Relaxed structures: Cd0.9375Mg0.0625Te/InSb on In0.75Al0.25Sb(110)

Each layer is strained to the substrate's lattice, and an alloy is one quasirandom cell.

Bulk Cd0.9375Mg0.0625Te, strained in its (110) plane (Cd0.9375Mg0.0625Te), relaxed in r2SCAN+rVV10:
{"group": "Pm", "cell": {"a": 9.347, "b": 9.102, "c": 12.872, "beta": 90.0}, "sites": [["Cd", "1a", 0.1251, 0, 0.2492], ["Cd", "1a", 0.1252, 0, 0.7485], ["Cd", "1a", 0.6251, 0, 0.7486], ["Cd", "1a", 0.6252, 0, 0.2485], ["Cd", "1b", 0.1252, 0.5, 0.7485], ["Cd", "1b", 0.6245, 0.5, 0.2479], ["Cd", "1b", 0.6252, 0.5, 0.7485], ["Cd", "2c", 0.3744, 0.2501, 0.498], ["Cd", "2c", 0.375, 0.251, 0.9991], ["Cd", "2c", 0.8751, 0.2508, 0.999], ["Cd", "2c", 0.8758, 0.25, 0.4981], ["Mg", "1b", 0.1238, 0.5, 0.2488], ["Te", "1a", 0.375, 0, 0.626], ["Te", "1a", 0.375, 0, 0.1264], ["Te", "1a", 0.8753, 0, 0.6261], ["Te", "1a", 0.8753, 0, 0.1264], ["Te", "1b", 0.3716, 0.5, 0.1286], ["Te", "1b", 0.3752, 0.5, 0.6263], ["Te", "1b", 0.8752, 0.5, 0.6263], ["Te", "1b", 0.877, 0.5, 0.1282], ["Te", "2c", 0.1249, 0.253, 0.3747], ["Te", "2c", 0.1252, 0.25, 0.8765], ["Te", "2c", 0.625, 0.2502, 0.8768], ["Te", "2c", 0.6251, 0.2501, 0.3764]]}

A superlattice of the two layers (30 Cd, 32 In, 2 Mg, 32 Sb and 32 Te atoms), relaxed in r2SCAN:
128
Lattice="9.1019 0 0 0 12.872 0 0 0 37.3421" pbc="T T T"
Cd 0 0.007 1.11
Cd 4.551 0.007 1.11
Cd 0.001 6.439 1.109
Cd 4.55 6.439 1.109
Te 2.275 4.746 1.174
Te 6.826 4.749 1.169
Te 2.275 11.188 1.168
Te 6.826 11.187 1.175
Te 4.552 1.491 3.516
Te 9.101 1.491 3.516
Cd 2.275 3.138 3.513
Cd 6.826 3.139 3.505
Te 0 7.93 3.509
Te 4.551 7.93 3.509
Cd 2.275 9.575 3.501
Cd 6.826 9.577 3.512
Te 2.275 4.736 5.837
Te 6.826 4.73 5.831
Te 2.275 11.161 5.83
Cd 4.552 6.383 5.863
Cd 9.1 6.383 5.863
Te 6.826 11.132 5.866
Cd 4.56 12.8 5.858
Cd 9.092 12.8 5.858
Te 0 1.513 8.186
Te 4.551 1.513 8.186
Cd 2.275 3.162 8.175
Cd 6.826 3.162 8.173
Te 4.582 7.978 8.186
Te 9.07 7.978 8.186
Cd 2.275 9.589 8.173
Mg 6.826 9.594 8.179
Te 2.275 4.739 10.511
Te 6.826 4.735 10.511
Cd 4.552 6.388 10.514
Cd 9.101 6.388 10.514
Te 6.826 11.143 10.483
Te 2.275 11.168 10.51
Cd 4.559 12.809 10.522
Cd 9.094 12.809 10.522
Cd 2.275 3.155 12.841
Cd 6.826 3.158 12.842
Cd 2.275 9.593 12.842
Cd 6.826 9.599 12.837
Te 4.553 1.504 12.867
Te 9.099 1.504 12.867
Te -0.001 7.946 12.866
Te 4.552 7.946 12.866
Te 2.275 4.713 15.189
Te 6.826 4.715 15.189
Cd 0.002 6.36 15.196
Cd 4.549 6.36 15.196
Te 2.275 11.15 15.189
Te 6.826 11.13 15.205
Cd 4.556 12.791 15.197
Cd 9.097 12.791 15.197
Te -0.001 1.531 17.531
Te 4.552 1.531 17.531
Te 4.566 7.983 17.53
Te 9.087 7.983 17.53
Mg 6.826 9.603 17.517
Cd 2.275 3.221 17.591
Cd 6.826 3.223 17.589
Cd 2.276 9.665 17.594
Sb 6.826 4.846 19.835
Sb 2.275 4.853 19.83
Sb 6.826 11.236 19.774
Sb 2.275 11.289 19.839
In 4.554 6.455 19.959
In 9.099 6.455 19.959
In 4.573 12.869 19.953
In 9.08 12.869 19.953
Sb 4.553 1.695 22.192
Sb 9.1 1.695 22.192
In 2.275 3.333 22.187
In 6.826 3.335 22.197
Sb 4.556 8.142 22.204
Sb 9.097 8.142 22.204
In 2.276 9.773 22.195
In 6.826 9.791 22.175
In 0 0.102 24.516
In 4.551 0.102 24.516
Sb 2.276 4.898 24.528
Sb 6.827 4.9 24.534
In 0 6.536 24.517
In 4.551 6.535 24.517
Sb 2.276 11.338 24.533
Sb 6.827 11.339 24.526
Sb 0 1.681 26.848
Sb 4.551 1.681 26.848
Sb 0 8.117 26.848
Sb 4.551 8.117 26.848
In 2.276 3.316 26.857
In 6.827 3.315 26.86
In 2.276 9.752 26.858
In 6.826 9.752 26.852
In 0 0.098 29.175
In 4.551 0.098 29.175
Sb 2.276 4.9 29.185
Sb 6.826 4.9 29.186
In 0 6.535 29.176
In 4.551 6.535 29.176
Sb 2.276 11.336 29.186
Sb 6.826 11.335 29.183
Sb 0 1.683 31.501
Sb 4.551 1.683 31.501
In 2.276 3.319 31.516
In 6.826 3.319 31.516
Sb 0 8.12 31.502
Sb 4.551 8.12 31.502
In 2.276 9.755 31.516
In 6.826 9.756 31.516
In 0 0.12 33.841
In 4.551 0.12 33.841
Sb 2.275 4.917 33.837
Sb 6.826 4.918 33.836
In 0 6.556 33.84
In 4.551 6.556 33.84
Sb 2.276 11.354 33.836
Sb 6.826 11.353 33.838
In 2.275 3.233 36.086
In 6.826 3.233 36.084
In 2.275 9.669 36.084
In 6.826 9.668 36.087
Sb 0 1.627 36.204
Sb 4.551 1.627 36.204
Sb 0.001 8.062 36.204
Sb 4.55 8.062 36.204
